Relaxed structures from a DFT study of a free-standing 1.09 nm thick (110) film of Ir (Fm-3m); 8 atomic layers, with 9.5 H atoms/nm² adsorbed in an ordered layer on the top face

They can include metastable forms, forms that only their symmetry keeps from distorting, and reference structures, such as a clean host or a free molecule. Many lattices were held, and may come from another functional.

A film (1 H and 8 Ir atoms), relaxed in PBEsol:
9
Lattice="2.724 0 0 0 3.8524 0 0 0 24.5" pbc="T T F"
Ir 1.373 1.937 7.64
Ir 0.011 0.012 8.798
Ir 1.373 1.943 10.234
Ir 0.012 0.01 11.565
Ir 1.375 1.931 12.888
Ir 0.014 0.002 14.223
Ir 1.378 1.952 15.667
Ir 0.017 3.85 16.86
H 0.031 0.944 18.16

A film (1 H and 8 Ir atoms), relaxed in PBEsol:
9
Lattice="2.724 0 0 0 3.8524 0 0 0 24.5" pbc="T T F"
Ir 1.416 2.032 7.519
Ir 0.054 0.107 8.677
Ir 1.417 2.042 10.112
Ir 0.056 0.112 11.444
Ir 1.42 2.035 12.765
Ir 0.058 0.11 14.1
Ir 1.426 2.064 15.543
Ir 0.069 0.111 16.734
H 0.122 1.078 18.019

A film (1 H and 8 Ir atoms), relaxed in PBEsol:
9
Lattice="2.724 0 0 0 3.8524 0 0 0 24.5" pbc="T T F"
Ir 1.352 2.109 7.549
Ir 2.714 0.182 8.725
Ir 1.352 2.109 10.145
Ir 2.714 0.182 11.479
Ir 1.352 2.109 12.797
Ir 2.714 0.182 14.142
Ir 1.352 2.109 15.523
Ir 2.714 0.182 16.806
H 1.352 0.182 17.961

A film (1 H and 8 Ir atoms), relaxed in r2SCAN:
9
Lattice="2.724 0 0 0 3.8524 0 0 0 24.5" pbc="T T F"
Ir 1.352 2.109 7.505
Ir 2.714 0.182 8.694
Ir 1.352 2.109 10.117
Ir 2.714 0.182 11.473
Ir 1.352 2.109 12.791
Ir 2.714 0.182 14.153
Ir 1.352 2.109 15.55
Ir 2.714 0.182 16.845
H 1.352 0.182 17.999

A film (1 H and 8 Ir atoms), relaxed in r2SCAN:
9
Lattice="2.724 0 0 0 3.8524 0 0 0 24.5" pbc="T T F"
Ir 1.376 2.041 7.629
Ir 0.014 0.115 8.795
Ir 1.376 2.031 10.239
Ir 0.014 0.108 11.587
Ir 1.376 2.037 12.912
Ir 0.014 0.115 14.262
Ir 1.376 2.007 15.728
Ir 0.014 0.106 16.93
H 0.014 3.057 18.251
